Relaxed structures: amorphous Co77Si13P10

A learned potential made each cell by melting and quenching, and DFT then relaxed it at 0 K.

A cell of the glass, with its volume free (Co76P10Si13), relaxed in r2SCAN:
99
Lattice="10.2568 0 0 0 10.2568 0 0 0 10.2568" pbc="T T T"
Co 1.385 2.79 0.123
Co 7.25 4.689 0.198
Co 7.808 9.764 0.328
Si 1.346 0.513 0.628
Co 10 9.042 0.61
Si 5.544 3.044 0.72
Co 4.251 7.955 0.663
Co 8.156 7.184 0.845
Co 3.441 1.739 0.906
Co 5.484 0.457 1.038
Co 7.692 2.208 1.106
Co 1.057 5.134 1.067
Co 5.946 6.244 1.462
Co 3.751 5.769 1.606
Co 2.072 7.463 1.648
Si 9.902 2.747 1.758
P 2.326 3.554 2.019
Co 6.273 8.453 1.956
Co 3.173 9.705 1.98
Co 8.973 4.902 2.116
Co 9.51 0.636 2.248
Co 10.096 7.094 2.209
P 7.312 0.312 2.331
Co 6.689 4.226 2.509
Co 1.575 1.564 2.62
Co 4.353 3.599 2.586
Si 0.953 9.328 2.601
Co 8.585 8.756 2.745
Co 4.099 7.699 3.026
Co 6.126 1.922 3.134
Si 3.884 1.346 3.155
Co 7.459 6.67 3.279
Co 0.648 3.716 3.502
Co 8.43 2.926 3.614
Co 2.601 5.294 3.563
Co 5.379 9.874 3.59
Co 5.076 5.673 3.787
P 0.534 5.83 3.768
Co 1.879 7.848 4.139
Co 8.103 0.476 4.356
Si 0.102 1.692 4.449
Co 2.815 2.891 4.526
Co 10.156 9.64 4.489
Co 2.192 0.165 4.601
P 7.093 4.917 4.553
Co 9.607 7.345 4.749
P 7.681 8.521 4.737
Co 5.341 3.492 4.835
Co 5.667 7.674 4.926
P 3.858 9 4.961
Co 9.267 4.824 5.077
P 6.815 1.904 5.228
Co 4.441 1.094 5.475
P 3.458 4.891 5.505
Co 1.366 5.907 5.9
Co 6.378 9.876 5.944
Co 0.934 3.458 6
Co 7.678 6.565 5.982
Co 8.855 2.34 6.133
Co 3.52 7.196 6.119
Si 0.886 8.483 6.195
Si 2.446 1.615 6.492
Co 5.36 5.56 6.516
Co 0.468 0.594 6.557
Co 7.181 4.071 6.555
Co 8.783 9.018 6.599
Co 4.064 3.198 6.842
Co 2.828 9.601 7.082
Co 6.272 1.895 7.271
Si 9.387 4.432 7.299
Co 6.019 7.73 7.31
Co 9.735 6.715 7.354
P 4.837 0.262 7.506
Si 8.726 0.756 7.821
Co 3.256 5.297 7.816
Co 1.731 7.276 7.909
Co 0.276 2.508 8.096
Co 7.222 5.868 8.236
Co 6.828 9.772 8.262
Si 3.928 7.779 8.379
P 2.553 3.189 8.497
Co 0.28 9.335 8.466
Co 8.063 2.988 8.567
Co 5.68 3.973 8.583
Co 1.979 0.957 8.749
Co 0.955 4.903 8.709
Co 8.469 8.11 8.857
Co 4.525 1.976 9.068
Si 6.755 1.387 9.495
Si 9.092 5.759 9.527
Co 5.1 6.003 9.465
Co 4.179 9.869 9.459
Co 6.28 8.012 9.761
Co 9.58 1.18 9.936
Co 2.691 6.367 9.879
Co 0.466 7.13 9.945
Co 2.16 8.863 9.865
Co 9.504 3.71 10.102
Co 3.57 4.087 10.241

A cell of the glass, with its volume free (Co78P10Si13), relaxed in r2SCAN:
101
Lattice="10.3469 0 0 0 10.3469 0 0 0 10.3469" pbc="T T T"
Co 4.637 8.034 0.027
P 1.751 2.305 0.252
Co 10.171 6.228 0.548
Co 5.897 1.744 0.641
Co 8.011 2.872 0.592
Co 3.732 3.053 0.887
Co 8.784 8.316 0.889
Si 9.911 4.034 0.957
Co 5.905 4.162 1.041
P 6.587 8.53 1.137
Co 2.742 9.248 1.237
P 0.361 9.695 1.195
Co 7.967 5.415 1.528
Co 7.761 0.178 1.633
Co 10.006 1.422 1.638
Co 3.371 6.886 1.712
Si 4.623 0.246 1.802
Co 2.534 1.196 1.914
Co 5.706 6.416 1.854
Si 1.643 5.505 2.091
Co 0.891 7.786 2.113
Co 1.262 3.315 2.334
P 7.084 2.214 2.492
Co 3.987 4.648 2.488
P 9.311 6.98 2.521
Co 4.96 8.544 2.722
Co 4.84 2.343 2.948
Co 8.936 3.451 2.955
Co 9.499 9.539 3.145
Co 6.512 4.407 3.229
Co 7.462 8.211 3.198
Si 2.681 8.282 3.375
Co 6.244 0.284 3.603
Co 0.981 0.619 3.566
Co 8.732 1.288 3.868
Co 3.535 10.286 3.923
Si 2.755 2.186 4.012
Co 8.42 5.745 4.049
Co 3.987 6.431 4.029
Si 0.115 4.763 4.098
Si 6.213 6.542 4.136
Co 2.445 4.407 4.245
Co 1.473 6.574 4.401
Co 0.529 2.568 4.716
Co 6.671 2.578 4.667
Co 9.708 7.758 4.695
Co 4.749 4.189 4.961
Co 1.279 9.098 5.013
Co 5.579 8.828 5.104
Co 4.648 1.631 5.318
Co 7.819 9.62 5.304
Co 8.849 3.639 5.363
Co 9.928 0.177 5.582
Co 3.281 8.04 5.685
Co 6.827 4.855 5.782
Co 7.661 7.329 5.783
Co 1.927 0.987 5.922
Co 3.143 5.688 6.09
P 3.837 10.055 6.11
Si 7.931 1.612 6.214
Co 0.986 4.532 6.276
Co 5.283 6.792 6.278
Co 3.102 3.202 6.368
Si 1.304 7.175 6.585
Co 9.243 5.808 6.667
Co 6.157 0.282 6.942
Co 10.028 2.165 6.969
Co 5.781 2.809 7.013
Co 9.75 8.341 7.085
Co 8.067 3.706 7.544
Co 1.951 9.325 7.498
Co 3.689 1.185 7.637
Co 4.815 4.917 7.601
Co 7.072 8.385 7.745
Co 8.514 10.267 7.671
Co 7.138 5.91 7.83
P 0.312 0.314 7.941
Co 4.627 9.064 7.957
Co 1.698 2.452 8.218
Si 10.282 4.111 8.218
Si 2.513 4.791 8.157
Co 3.126 7.085 8.269
Co 0.617 6.194 8.471
P 5.339 6.933 8.582
Co 7.669 1.781 8.794
P 5.486 1.411 8.856
Co 3.936 3.163 8.986
Si 8.899 7.291 9.032
Co 6.351 3.872 9.202
P 2.912 9.119 9.408
Co 8.582 4.956 9.508
Co 9.978 2.396 9.61
Co 0.554 8.394 9.629
Co 6.641 9.902 9.625
Co 1.367 0.358 9.834
Co 9.1 0.167 9.998
Co 3.835 0.653 10.075
Co 6.908 6.788 10.105
Co 1.563 4.382 10.188
Co 4.176 5.439 10.199
Si 2.03 6.728 10.277

A cell of the glass, with its volume free (Co76P10Si13), relaxed in r2SCAN:
99
Lattice="10.269 0 0 0 10.269 0 0 0 10.269" pbc="T T T"
Co 4.984 9.589 0.051
P 7.409 5.695 0.445
Co 5.419 7.109 0.424
Co 1.367 9.385 0.45
Co 9.006 0.75 0.909
Co 1.443 1.555 0.88
Co 1.315 6.835 1.149
P 6.932 9.097 1.135
Co 9.487 5.659 1.174
Si 3.923 1.005 1.259
Co 8.069 3.384 1.288
Co 3.795 5.086 1.307
Co 3.367 8.268 1.3
Co 6.549 1.182 1.484
Co 9.609 8.224 1.5
Si 5.157 3.129 1.65
Co 6.196 5.098 1.995
P 1.751 4.857 2.072
Co 0.089 3.517 2.256
Co 2.841 2.837 2.413
Co 7.752 7.031 2.481
Co 5.192 9.527 2.456
Co 0.131 10.24 2.575
Si 4.847 6.805 2.651
Co 1.476 8.375 2.763
Co 2.583 0.213 2.851
Si 8.502 1.784 2.993
Co 7.836 9.698 3.016
P 0.975 1.829 3.279
Co 6.77 3.182 3.346
Co 0.128 6.119 3.301
Si 8.511 4.713 3.378
Co 4.727 1.663 3.497
Co 2.752 6.154 3.454
Co 4.379 4.376 3.643
Co 3.673 8.337 3.933
Co 9.615 8.341 3.991
Co 1.67 4.098 4.199
Co 6.231 7.885 4.18
Co 6.372 5.512 4.354
Si 6.006 10.178 4.455
Co 9.494 0.457 4.666
P 1.465 7.329 4.676
Co 9.859 2.765 4.865
Si 3.585 10.265 4.921
Co 2.321 1.858 4.967
Co 8.383 6.64 4.951
Co 1.388 9.585 4.978
Co 7.411 1.545 5.175
P 5.724 3.249 5.189
Si 4.386 6.521 5.228
Co 10.044 5.009 5.524
Co 7.793 9.151 5.513
Co 7.785 4.043 5.659
Co 3.61 3.704 5.753
Co 4.84 1.451 6.01
Co 2.257 5.709 5.957
Co 5.022 8.873 6.194
Si 1.38 3.421 6.443
Co 2.755 8.21 6.39
P 9.893 9.393 6.366
Co 6.548 6.934 6.454
Co 0.222 7.319 6.463
Co 0.644 1.153 6.683
Co 2.79 0.311 7.077
Co 8.615 0.674 7.269
Co 5.384 4.093 7.312
Co 8.667 5.965 7.299
P 6.747 9.861 7.251
Co 9.433 2.989 7.433
Co 6.655 1.967 7.546
Co 4.319 6.566 7.521
Co 8.488 8.316 7.78
P 7.499 4.039 7.869
Co 0.508 5.025 7.86
Si 1.916 6.813 7.933
Si 3.85 2.346 7.95
Co 4.896 0.186 8.143
Co 2.9 4.511 8.072
Co 1.066 9.117 8.203
Co 5.893 8.196 8.531
Co 1.531 2.61 8.651
Co 6.611 5.957 8.666
Co 3.422 8.605 8.79
Co 0.056 0.879 9.044
Co 8.04 2.158 9.424
Co 8.887 4.704 9.393
Si 4.58 5.173 9.397
Co 0.018 6.932 9.35
Co 7.335 10.14 9.434
Co 2.831 0.612 9.452
P 9.507 9.15 9.691
Co 5.401 1.692 9.773
Co 2.923 6.607 9.845
Co 6.317 3.804 9.92
Co 1.288 4.689 10.132
Co 7.885 7.67 10.095
Co 3.425 3.091 10.169
Si 10.03 2.905 10.261

A cell of the glass, with its volume free (Co78P10Si13), relaxed in r2SCAN:
101
Lattice="10.3287 0 0 0 10.3287 0 0 0 10.3287" pbc="T T T"
Co 0.473 3.97 0.109
Si 5.895 6.528 0.223
P 3.05 1.295 0.497
Co 1.738 6.26 0.573
Co 3.969 7.66 0.701
Si 9.633 1.898 0.835
Co 8.496 4.04 0.932
Co 4.193 5.034 0.977
Co 6.32 8.558 1.188
Co 7.854 6.301 1.269
Co 0.357 10.06 1.276
P 6.055 2.99 1.407
P 1.838 8.275 1.601
Co 5.922 0.738 1.658
Si 10.112 5.463 1.704
Co 8.236 10.106 1.73
Co 9.884 7.759 1.775
Co 1.448 2.198 1.896
Co 3.954 2.567 2.073
Co 2.107 4.499 2.193
Co 2.582 0.107 2.334
Co 8.012 2.244 2.436
Co 6.862 4.624 2.643
Co 5.498 6.766 2.569
Co 4.451 9.065 2.561
Co 3.084 6.769 2.775
Co 9.945 3.594 2.962
Co 10.076 1.027 3.132
Co 7.565 7.788 3.141
Co 4.559 4.614 3.297
P 6.495 9.777 3.332
Co 0.84 6.413 3.474
Co 6.015 2.37 3.633
Si 9.33 9.085 3.576
Si 4.237 0.941 3.674
Co 8.832 5.914 3.671
Co 1.272 8.92 3.65
P 1.44 3.145 4.065
Co 7.963 0.796 4.3
Co 1.868 1.029 4.536
Co 8.079 3.8 4.507
Co 2.531 5 4.545
Co 6.561 5.969 4.686
P 4.336 6.457 4.691
Co 5.666 8.24 4.675
Co 3.757 2.884 4.766
Co 3.546 9.375 4.779
Co 2.282 7.349 5.104
Co 0.096 4.806 5.175
Co 9.958 2.258 5.286
Si 5.803 3.857 5.256
Co 10.099 10.247 5.309
Co 5.764 0.525 5.362
Co 10.233 7.524 5.459
Co 8.051 8.342 5.56
Co 7.27 2.257 6.213
Co 8.468 5.963 6.188
Co 1.724 9.364 6.175
Co 3.547 0.925 6.254
Co 2.021 3.285 6.361
Co 4.052 4.914 6.507
P 1.764 5.671 6.474
Si 7.985 0.183 6.591
Si 8.992 3.769 6.707
Co 3.982 7.474 6.742
Si 5.513 9.138 6.765
Co 6.307 6.924 6.863
Co 1.08 1.174 7.076
Co 4.878 2.675 7.085
Co 6.686 4.575 7.252
Co 9.829 9.376 7.422
Co 1.365 7.506 7.578
Co 0.097 5.15 7.791
Si 9.337 7.275 7.874
Co 3.403 9.542 7.934
Co 9.164 1.702 7.973
Co 7.507 8.833 8.023
Co 5.817 0.608 8.105
P 6.877 2.652 8.333
Co 3.119 1.576 8.441
Si 0.937 3.101 8.396
Co 4.883 5.956 8.611
P 1.182 9.924 8.575
P 4.18 3.932 8.74
Co 2.353 5.219 8.652
Co 7.473 6.289 8.853
Co 8.643 3.988 8.973
Si 3.067 7.446 9.022
Co 5.393 8.295 8.97
Co 0.365 8.223 9.75
Co 9.235 10.32 9.667
Co 1.038 1.401 9.827
Co 4.927 2.221 9.927
Co 9.679 6.093 9.895
Si 6.946 10.067 9.942
Co 6.359 4.308 9.962
Co 7.493 1.915 10.236
Co 8.345 8.141 10.188
Co 2.702 3.397 10.305
Co 2.388 9.563 10.288
Co 4.616 10.042 10.286
